Relaxed structures from a DFT study of a free-standing 0.56 nm diameter [111] nanowire of Co (Fm-3m); 14 atoms per repeat

They can include metastable forms, forms that only their symmetry keeps from distorting, and reference structures, such as a clean host or a free molecule. Many lattices were held, and may come from another functional.

A wire (14 Co atoms, net moment 25.1 μB), relaxed in PBEsol:
14
Lattice="5.9969 0 0 0 16.1 0 0 -8.05 13.943" pbc="T F F"
Co 2.058 2.332 5.259
Co 4.015 3.664 5.258
Co 5.952 5.003 5.277
Co 1.999 4.395 6.331
Co 3.939 1.695 6.361
Co 0 2.98 6.368
Co 4.015 5.689 6.427
Co 1.982 2.361 7.515
Co 3.998 3.655 7.612
Co 0 5.07 7.575
Co 2.058 6.355 7.582
Co 0.045 3.047 8.666
Co 1.982 4.386 8.685
Co 3.939 5.718 8.684
